Relaxed structures from a DFT study of W(CO)6 adsorbed on amorphous InGaZnO4 with 6.9 OH per nm²

They can include metastable forms and reference structures, such as a clean host or a free molecule. Learned potentials proposed many of the starting structures, and made any amorphous part.

A slab (C6Ga12H14In12O61WZn12), relaxed in r2SCAN+rVV10 with the first 49 atoms held:
118
Lattice="10.829 0 0 0.3179 10.7511 0 0 0 33" pbc="T T F"
H 6.159 1.301 5.038
H 9.985 6.903 5
O 6.706 1.677 5.732
H 1.831 8.44 5.737
O 10.09 6.826 5.95
H 6.772 5.285 6.134
O 8.868 9.608 6.05
O 2.513 8.651 6.381
H 3.297 10.146 6.561
Zn 3.717 7.121 6.902
Zn 6.086 3.032 7.03
O 6.423 4.947 6.963
O 2.601 5.678 7.016
In 7.698 0.346 7.124
Zn 0.766 6.134 7.088
Ga 9.493 8.29 7.071
O 3.888 10.652 7.162
O 5.386 7.717 7.442
O 4.489 2.702 8.114
O 0.259 7.92 8.051
O 1.716 3.176 8.243
Zn 1.709 9.127 8.236
Ga 4.83 9.322 8.173
O 7.258 2.042 8.269
In 2.622 1.39 8.402
H 9.552 5.044 8.396
O 10.501 5.272 8.447
O 8.415 7.617 8.45
O 6.345 10.305 8.376
In 3.377 4.463 8.578
In 6.727 6.307 8.645
O 9.246 10.389 8.787
O 0.994 0.127 8.881
O 3.435 8.629 9.243
In 5.629 1.426 9.6
O 8.09 4.944 9.619
O 4.987 5.459 9.582
Ga 10.218 0.599 9.681
O 9.913 2.411 9.734
Zn 8.079 2.971 9.749
In 10.23 7.105 9.838
In 7.68 9.351 9.783
In 0.573 3.853 9.89
O 3.678 0.929 10.12
O 2.184 5.177 10.183
Zn 4.381 7.154 10.381
O 6.287 7.765 10.385
O 6.467 2.804 10.964
Zn 2.419 8.977 10.968
O 0.554 8.511 10.889
O 6.586 0.075 10.973
O 1.537 2.357 11.113
O 10.402 5.543 11.209
Zn 5.677 4.571 11.283
Ga 8.682 4.986 11.431
O 9.96 0.341 11.525
O 8.753 8.314 11.486
Ga 2.893 1.187 11.866
O 3.306 7.321 11.902
Ga 7.088 7.533 12.066
Ga 10.274 9.338 12.104
O 8.911 3.312 12.193
O 7.184 5.711 12.214
In 2.315 5.432 12.275
O 3.055 10.105 12.318
In 10.749 2.179 12.442
In 6.545 1.253 12.608
O 4.261 4.595 12.635
O 4.454 1.646 12.885
O 6.011 8.419 13.224
Zn 4.093 8.61 13.168
O 1.618 1.325 13.443
O 0.963 4.071 13.513
Ga 4.741 3.245 13.751
O 1.341 6.602 13.813
O 10.761 9.6 13.864
O 6.611 2.948 14.017
Ga 8.411 3.396 13.996
O 7.418 0.002 14.061
Zn 1.867 10.289 14.197
H 1.864 7.283 14.285
O 9.722 2.126 14.437
O 9.123 4.99 14.54
Ga 6.892 9.218 14.644
Zn 9.201 0.325 14.747
Ga 0.224 5.38 14.732
O 2.908 8.715 14.751
O 8.22 8.002 14.983
In 1.516 2.57 15.074
O 3.634 3.187 15.265
Zn 10.221 8.481 15.371
O 4.457 6.166 15.535
H 3.512 8.932 15.478
H 3.629 4.03 15.734
Ga 8.537 6.343 15.699
O 5.525 9.496 15.824
O 1.443 0.701 15.997
O 10.372 6.693 15.973
O 1.013 4.307 16.143
H 5.488 10.411 16.118
O 10.004 10.15 16.411
H 0.707 0.451 16.572
C 4.352 6.435 16.645
O 7.337 5.767 16.902
H 0.701 4.425 17.045
H 9.35 10.088 17.114
H 7.566 4.902 17.253
O 2.222 9.307 18.05
C 2.955 8.452 18.241
C 5.907 7.988 18.495
O 6.875 8.589 18.466
W 4.182 6.856 18.637
C 2.512 5.718 18.828
O 1.568 5.077 18.964
C 5.334 5.214 19.028
O 5.961 4.28 19.24
C 4.095 7.291 20.636
O 4.051 7.535 21.752

A slab (C6Ga12H14In12O61WZn12), relaxed in r2SCAN+rVV10 with the first 49 atoms held:
118
Lattice="10.829 0 0 0.3179 10.7511 0 0 0 33" pbc="T T F"
H 6.159 1.301 5.038
H 9.985 6.903 5
O 6.706 1.677 5.732
H 1.831 8.44 5.737
O 10.09 6.826 5.95
H 6.772 5.285 6.134
O 8.868 9.608 6.05
O 2.513 8.651 6.381
H 3.297 10.146 6.561
Zn 3.717 7.121 6.902
Zn 6.086 3.032 7.03
O 6.423 4.947 6.963
O 2.601 5.678 7.016
In 7.698 0.346 7.124
Zn 0.766 6.134 7.088
Ga 9.493 8.29 7.071
O 3.888 10.652 7.162
O 5.386 7.717 7.442
O 4.489 2.702 8.114
O 0.259 7.92 8.051
O 1.716 3.176 8.243
Zn 1.709 9.127 8.236
Ga 4.83 9.322 8.173
O 7.258 2.042 8.269
In 2.622 1.39 8.402
H 9.552 5.044 8.396
O 10.501 5.272 8.447
O 8.415 7.617 8.45
O 6.345 10.305 8.376
In 3.377 4.463 8.578
In 6.727 6.307 8.645
O 9.246 10.389 8.787
O 0.994 0.127 8.881
O 3.435 8.629 9.243
In 5.629 1.426 9.6
O 8.09 4.944 9.619
O 4.987 5.459 9.582
Ga 10.218 0.599 9.681
O 9.913 2.411 9.734
Zn 8.079 2.971 9.749
In 10.23 7.105 9.838
In 7.68 9.351 9.783
In 0.573 3.853 9.89
O 3.678 0.929 10.12
O 2.184 5.177 10.183
Zn 4.381 7.154 10.381
O 6.287 7.765 10.385
O 6.467 2.804 10.964
Zn 2.419 8.977 10.968
O 0.554 8.51 10.889
O 6.586 0.075 10.973
O 1.537 2.356 11.112
O 10.402 5.543 11.209
Zn 5.678 4.571 11.281
Ga 8.682 4.987 11.431
O 9.96 0.34 11.525
O 8.751 8.315 11.488
Ga 2.893 1.187 11.866
O 3.307 7.322 11.903
Ga 7.085 7.535 12.067
Ga 10.273 9.338 12.104
O 8.911 3.309 12.186
O 7.184 5.712 12.213
In 2.317 5.433 12.275
O 3.052 10.106 12.318
In 10.75 2.178 12.441
In 6.544 1.252 12.608
O 4.262 4.595 12.634
O 4.454 1.646 12.887
O 6.008 8.423 13.226
Zn 4.089 8.613 13.171
O 1.62 1.328 13.444
O 0.969 4.072 13.511
Ga 4.742 3.247 13.75
O 1.337 6.608 13.808
O 10.755 9.599 13.865
O 6.612 2.948 14.016
Ga 8.411 3.394 13.988
O 7.415 0.002 14.064
Zn 1.859 10.293 14.197
H 1.859 7.288 14.282
O 9.72 2.125 14.433
O 9.13 4.991 14.516
Ga 6.889 9.218 14.649
Ga 0.225 5.382 14.726
Zn 9.2 0.325 14.75
O 2.902 8.723 14.752
O 8.213 7.996 14.985
In 1.518 2.575 15.074
O 3.636 3.194 15.266
Zn 10.21 8.477 15.369
O 4.433 6.201 15.511
H 3.499 8.936 15.486
H 3.631 4.038 15.733
Ga 8.532 6.331 15.683
O 5.536 9.493 15.845
O 1.425 0.705 15.992
O 10.363 6.689 15.968
O 1.014 4.313 16.141
H 5.486 10.413 16.12
O 9.995 10.145 16.414
H 0.694 0.463 16.576
C 4.363 6.477 16.622
O 7.326 5.705 16.855
H 0.703 4.447 17.042
H 7.534 4.81 17.138
H 9.335 10.077 17.11
O 2.661 9.589 18.193
C 3.249 8.62 18.327
O 7.065 8.421 18.408
C 6.071 7.865 18.466
W 4.27 6.865 18.625
C 2.489 5.899 18.793
C 5.277 5.112 18.922
O 1.484 5.356 18.908
O 5.833 4.124 19.076
C 4.268 7.2 20.646
O 4.276 7.376 21.775

A slab (C6Ga12H14In12O61WZn12), relaxed in r2SCAN+rVV10 with the first 49 atoms held:
118
Lattice="10.829 0 0 0.3179 10.7511 0 0 0 33" pbc="T T F"
H 6.159 1.301 5.038
H 9.985 6.903 5
O 6.706 1.677 5.732
H 1.831 8.44 5.737
O 10.09 6.826 5.95
H 6.772 5.285 6.134
O 8.868 9.608 6.05
O 2.513 8.651 6.381
H 3.297 10.146 6.561
Zn 3.717 7.121 6.902
Zn 6.086 3.032 7.03
O 6.423 4.947 6.963
O 2.601 5.678 7.016
In 7.698 0.346 7.124
Zn 0.766 6.134 7.088
Ga 9.493 8.29 7.071
O 3.888 10.652 7.162
O 5.386 7.717 7.442
O 4.489 2.702 8.114
O 0.259 7.92 8.051
O 1.716 3.176 8.243
Zn 1.709 9.127 8.236
Ga 4.83 9.322 8.173
O 7.258 2.042 8.269
In 2.622 1.39 8.402
H 9.552 5.044 8.396
O 10.501 5.272 8.447
O 8.415 7.617 8.45
O 6.345 10.305 8.376
In 3.377 4.463 8.578
In 6.727 6.307 8.645
O 9.246 10.389 8.787
O 0.994 0.127 8.881
O 3.435 8.629 9.243
In 5.629 1.426 9.6
O 8.09 4.944 9.619
O 4.987 5.459 9.582
Ga 10.218 0.599 9.681
O 9.913 2.411 9.734
Zn 8.079 2.971 9.749
In 10.23 7.105 9.838
In 7.68 9.351 9.783
In 0.573 3.853 9.89
O 3.678 0.929 10.12
O 2.184 5.177 10.183
Zn 4.381 7.154 10.381
O 6.287 7.765 10.385
O 6.467 2.804 10.964
Zn 2.419 8.977 10.968
O 0.565 8.505 10.882
O 6.59 0.079 10.97
O 1.537 2.36 11.116
O 10.399 5.539 11.212
Zn 5.673 4.574 11.29
Ga 8.678 4.979 11.432
O 8.769 8.319 11.441
O 9.959 0.344 11.522
Ga 2.891 1.19 11.862
O 3.299 7.316 11.904
Ga 7.121 7.538 12.079
Ga 10.279 9.337 12.084
O 8.909 3.31 12.21
O 7.184 5.712 12.216
In 2.305 5.428 12.28
O 3.047 10.106 12.323
In 10.749 2.181 12.443
In 6.535 1.259 12.599
O 4.253 4.593 12.646
O 4.447 1.641 12.879
O 6.003 8.475 13.178
Zn 4.098 8.607 13.152
O 1.627 1.338 13.448
O 0.948 4.069 13.527
Ga 4.722 3.234 13.758
O 1.34 6.588 13.841
O 10.811 9.626 13.827
O 6.595 2.94 14.014
Ga 8.396 3.362 14.012
O 7.418 0.032 14.063
Zn 1.893 10.296 14.18
H 1.88 7.262 14.303
O 9.736 2.113 14.441
O 8.386 7.917 14.469
O 9.102 4.923 14.622
Ga 7.028 9.165 14.55
Zn 9.217 0.314 14.724
Ga 0.208 5.355 14.758
O 2.938 8.718 14.753
In 1.492 2.553 15.092
O 3.609 3.166 15.266
Zn 10.295 8.432 15.251
Ga 8.501 6.408 15.555
H 3.462 8.862 15.55
H 3.626 4 15.748
O 4.193 6.085 15.725
O 1.417 0.669 16.01
O 10.335 6.687 15.956
O 5.985 9.048 16.042
O 0.992 4.286 16.182
O 9.944 10.057 16.34
H 0.649 0.412 16.539
H 6.026 9.832 16.597
O 7.159 6.289 16.732
H 6.692 7.139 16.705
C 4.07 6.357 16.832
H 0.536 4.309 17.029
H 9.33 9.993 17.075
O 1.309 8.629 17.966
C 2.177 7.951 18.271
W 3.75 6.757 18.81
C 4.978 8.4 18.853
C 2.501 5.152 18.953
O 5.643 9.323 18.965
O 1.787 4.265 19.085
C 5.363 5.569 19.294
O 6.244 4.904 19.578
C 3.363 7.108 20.791
O 3.131 7.3 21.893

A slab (C6Ga12H14In12O61WZn12), relaxed in r2SCAN+rVV10 with the first 49 atoms held:
118
Lattice="10.829 0 0 0.3179 10.7511 0 0 0 33" pbc="T T F"
H 6.159 1.301 5.038
H 9.985 6.903 5
O 6.706 1.677 5.732
H 1.831 8.44 5.737
O 10.09 6.826 5.95
H 6.772 5.285 6.134
O 8.868 9.608 6.05
O 2.513 8.651 6.381
H 3.297 10.146 6.561
Zn 3.717 7.121 6.902
Zn 6.086 3.032 7.03
O 6.423 4.947 6.963
O 2.601 5.678 7.016
In 7.698 0.346 7.124
Zn 0.766 6.134 7.088
Ga 9.493 8.29 7.071
O 3.888 10.652 7.162
O 5.386 7.717 7.442
O 4.489 2.702 8.114
O 0.259 7.92 8.051
O 1.716 3.176 8.243
Zn 1.709 9.127 8.236
Ga 4.83 9.322 8.173
O 7.258 2.042 8.269
In 2.622 1.39 8.402
H 9.552 5.044 8.396
O 10.501 5.272 8.447
O 8.415 7.617 8.45
O 6.345 10.305 8.376
In 3.377 4.463 8.578
In 6.727 6.307 8.645
O 9.246 10.389 8.787
O 0.994 0.127 8.881
O 3.435 8.629 9.243
In 5.629 1.426 9.6
O 8.09 4.944 9.619
O 4.987 5.459 9.582
Ga 10.218 0.599 9.681
O 9.913 2.411 9.734
Zn 8.079 2.971 9.749
In 10.23 7.105 9.838
In 7.68 9.351 9.783
In 0.573 3.853 9.89
O 3.678 0.929 10.12
O 2.184 5.177 10.183
Zn 4.381 7.154 10.381
O 6.287 7.765 10.385
O 6.467 2.804 10.964
Zn 2.419 8.977 10.968
O 0.567 8.505 10.879
O 6.587 0.078 10.971
O 1.538 2.36 11.115
O 10.398 5.535 11.212
Zn 5.677 4.579 11.29
Ga 8.677 4.973 11.437
O 8.771 8.321 11.428
O 9.961 0.347 11.52
Ga 2.892 1.191 11.862
O 3.297 7.317 11.901
Ga 7.129 7.545 12.09
Ga 10.276 9.339 12.075
O 8.906 3.297 12.207
O 7.185 5.716 12.216
In 2.3 5.43 12.275
O 3.047 10.107 12.324
In 10.753 2.18 12.444
In 6.535 1.259 12.597
O 4.256 4.608 12.651
O 4.445 1.643 12.883
Zn 4.099 8.607 13.147
O 6.001 8.493 13.183
O 1.634 1.341 13.45
O 0.955 4.06 13.531
Ga 4.722 3.239 13.751
O 1.321 6.586 13.824
O 10.808 9.63 13.815
O 6.59 2.938 14.007
Ga 8.394 3.34 14.012
O 7.428 0.043 14.067
Zn 1.888 10.295 14.17
H 1.864 7.275 14.269
O 9.741 2.104 14.447
O 8.388 7.9 14.371
Ga 7.051 9.169 14.546
O 9.108 4.909 14.58
Zn 9.23 0.307 14.745
Ga 0.205 5.349 14.748
O 2.887 8.678 14.708
In 1.488 2.551 15.1
Zn 10.295 8.408 15.204
O 3.604 3.216 15.262
Ga 8.478 6.399 15.469
H 3.323 8.69 15.566
H 3.56 4.085 15.681
O 10.297 6.679 15.933
O 1.409 0.654 15.987
O 6.154 9.012 16.123
O 0.987 4.29 16.185
O 9.938 10.005 16.343
O 3.847 6.321 16.367
H 0.676 0.412 16.568
O 7.073 6.248 16.565
H 6.658 7.125 16.618
H 6.061 9.839 16.603
H 0.52 4.325 17.025
H 9.281 9.914 17.038
O 6.941 3.207 17.214
C 4.187 5.784 17.322
C 6.155 3.759 17.831
O 2.485 2.594 18.376
C 3.322 3.35 18.581
W 4.757 4.742 18.979
C 6.162 6.187 19.408
O 6.918 6.999 19.673
C 3.398 5.76 20.116
C 5.345 3.655 20.614
O 2.634 6.329 20.748
O 5.669 3.041 21.521

A slab (C6Ga12H14In12O61WZn12), relaxed in r2SCAN+rVV10 with the first 49 atoms held:
118
Lattice="10.829 0 0 0.3179 10.7511 0 0 0 33" pbc="T T F"
H 6.159 1.301 5.038
H 9.985 6.903 5
O 6.706 1.677 5.732
H 1.831 8.44 5.737
O 10.09 6.826 5.95
H 6.772 5.285 6.134
O 8.868 9.608 6.05
O 2.513 8.651 6.381
H 3.297 10.146 6.561
Zn 3.717 7.121 6.902
Zn 6.086 3.032 7.03
O 6.423 4.947 6.963
O 2.601 5.678 7.016
In 7.698 0.346 7.124
Zn 0.766 6.134 7.088
Ga 9.493 8.29 7.071
O 3.888 10.652 7.162
O 5.386 7.717 7.442
O 4.489 2.702 8.114
O 0.259 7.92 8.051
O 1.716 3.176 8.243
Zn 1.709 9.127 8.236
Ga 4.83 9.322 8.173
O 7.258 2.042 8.269
In 2.622 1.39 8.402
H 9.552 5.044 8.396
O 10.501 5.272 8.447
O 8.415 7.617 8.45
O 6.345 10.305 8.376
In 3.377 4.463 8.578
In 6.727 6.307 8.645
O 9.246 10.389 8.787
O 0.994 0.127 8.881
O 3.435 8.629 9.243
In 5.629 1.426 9.6
O 8.09 4.944 9.619
O 4.987 5.459 9.582
Ga 10.218 0.599 9.681
O 9.913 2.411 9.734
Zn 8.079 2.971 9.749
In 10.23 7.105 9.838
In 7.68 9.351 9.783
In 0.573 3.853 9.89
O 3.678 0.929 10.12
O 2.184 5.177 10.183
Zn 4.381 7.154 10.381
O 6.287 7.765 10.385
O 6.467 2.804 10.964
Zn 2.419 8.977 10.968
O 0.555 8.514 10.883
O 6.59 0.077 10.969
O 1.538 2.348 11.106
O 10.393 5.54 11.208
Zn 5.671 4.569 11.28
Ga 8.672 4.986 11.437
O 9.959 0.349 11.524
O 8.749 8.323 11.475
Ga 2.9 1.185 11.866
O 3.313 7.314 11.912
Ga 7.09 7.544 12.082
Ga 10.268 9.344 12.089
O 8.906 3.309 12.2
O 7.171 5.718 12.216
In 2.319 5.424 12.277
O 3.044 10.101 12.327
In 10.757 2.188 12.442
In 6.562 1.274 12.588
O 4.234 4.522 12.596
O 4.468 1.612 12.885
O 5.997 8.475 13.222
Zn 4.077 8.601 13.185
O 1.634 1.345 13.447
O 0.986 4.065 13.512
Ga 4.728 3.215 13.756
O 1.281 6.624 13.769
O 10.774 9.624 13.84
O 7.455 0.033 14.038
O 6.609 2.954 14.015
Ga 8.41 3.383 14.008
H 1.825 7.288 14.243
Zn 1.859 10.311 14.176
O 9.741 2.133 14.441
O 9.144 4.975 14.526
Ga 7.011 9.214 14.575
Ga 0.24 5.36 14.724
O 8.306 7.912 14.655
O 2.862 8.725 14.746
Zn 9.235 0.337 14.755
O 4.213 6.193 14.931
In 1.516 2.56 15.098
O 3.642 3.087 15.274
Zn 10.288 8.454 15.295
Ga 8.592 6.372 15.61
H 3.288 8.829 15.604
H 3.769 3.772 15.945
O 1.407 0.675 15.996
O 10.387 6.695 15.973
O 0.97 4.284 16.137
C 4.257 6.051 16.077
O 5.956 9.387 16.085
H 5.736 10.297 16.309
O 9.963 10.076 16.377
H 0.675 0.436 16.581
O 7.335 5.567 16.748
H 0.754 4.453 17.06
H 6.554 8.401 17.142
H 9.327 10.004 17.093
C 6.593 6.44 17.338
O 7.187 7.629 17.347
O 5.511 2.885 18.041
C 5.18 3.982 18.036
W 4.583 5.941 18.06
C 3.958 7.875 18.166
O 3.552 8.949 18.214
C 2.73 5.37 18.605
O 1.665 5.026 18.892
C 5.286 6.113 19.982
O 5.725 6.248 21.029

A slab (Ga12H14In12O55Zn12), relaxed in r2SCAN+rVV10 with the first 49 atoms held:
105
Lattice="10.829 0 0 0.3179 10.7511 0 0 0 29" pbc="T T F"
H 6.159 1.301 5.038
H 9.985 6.903 5
O 6.706 1.677 5.732
H 1.831 8.44 5.737
O 10.09 6.826 5.95
H 6.772 5.285 6.134
O 8.868 9.608 6.05
O 2.513 8.651 6.381
H 3.297 10.146 6.561
Zn 3.717 7.121 6.902
Zn 6.086 3.032 7.03
O 6.423 4.947 6.963
O 2.601 5.678 7.016
In 7.698 0.346 7.124
Zn 0.766 6.134 7.088
Ga 9.493 8.29 7.071
O 3.888 10.652 7.162
O 5.386 7.717 7.442
O 4.489 2.702 8.114
O 0.259 7.92 8.051
O 1.716 3.176 8.243
Zn 1.709 9.127 8.236
Ga 4.83 9.322 8.173
O 7.258 2.042 8.269
In 2.622 1.39 8.402
H 9.552 5.044 8.396
O 10.501 5.272 8.447
O 8.415 7.617 8.45
O 6.345 10.305 8.376
In 3.377 4.463 8.578
In 6.727 6.307 8.645
O 9.246 10.389 8.787
O 0.994 0.127 8.881
O 3.435 8.629 9.243
In 5.629 1.426 9.6
O 8.09 4.944 9.619
O 4.987 5.459 9.582
Ga 10.218 0.599 9.681
O 9.913 2.411 9.734
Zn 8.079 2.971 9.749
In 10.23 7.105 9.838
In 7.68 9.351 9.783
In 0.573 3.853 9.89
O 3.678 0.929 10.12
O 2.184 5.177 10.183
Zn 4.381 7.154 10.381
O 6.287 7.765 10.385
O 6.467 2.804 10.964
Zn 2.419 8.977 10.968
O 0.557 8.509 10.885
O 6.583 0.076 10.969
O 1.541 2.359 11.116
O 10.403 5.54 11.21
Zn 5.676 4.574 11.287
Ga 8.683 4.982 11.433
O 9.965 0.34 11.525
O 8.758 8.313 11.477
Ga 2.894 1.187 11.866
O 3.303 7.322 11.902
Ga 7.094 7.536 12.068
Ga 10.277 9.336 12.099
O 8.909 3.3 12.185
O 7.185 5.712 12.212
In 2.309 5.435 12.276
O 3.054 10.106 12.32
In 10.754 2.178 12.442
In 6.545 1.259 12.6
O 4.266 4.613 12.654
O 4.452 1.654 12.883
O 6.009 8.434 13.209
Zn 4.098 8.615 13.166
O 1.623 1.324 13.451
O 0.967 4.068 13.52
Ga 4.74 3.248 13.756
O 1.331 6.599 13.821
O 10.779 9.596 13.855
O 7.441 0.01 14.029
O 6.609 2.946 14.022
Ga 8.41 3.382 13.989
Zn 1.884 10.285 14.201
H 1.855 7.286 14.286
O 9.731 2.124 14.439
O 9.121 4.98 14.508
Ga 6.907 9.231 14.623
Zn 9.218 0.315 14.723
Ga 0.209 5.374 14.733
O 2.906 8.69 14.741
O 8.244 7.999 14.87
In 1.508 2.567 15.081
O 3.629 3.197 15.27
Zn 10.218 8.459 15.338
H 3.466 8.844 15.516
Ga 8.489 6.345 15.63
H 3.664 3.998 15.807
O 5.594 9.527 15.839
O 1.429 0.694 16.015
O 10.323 6.676 15.967
H 5.54 10.452 16.094
O 0.981 4.297 16.162
O 10.01 10.133 16.39
H 0.644 0.448 16.527
O 7.179 5.816 16.728
H 0.575 4.387 17.027
H 7.322 4.934 17.079
H 9.357 10.084 17.093
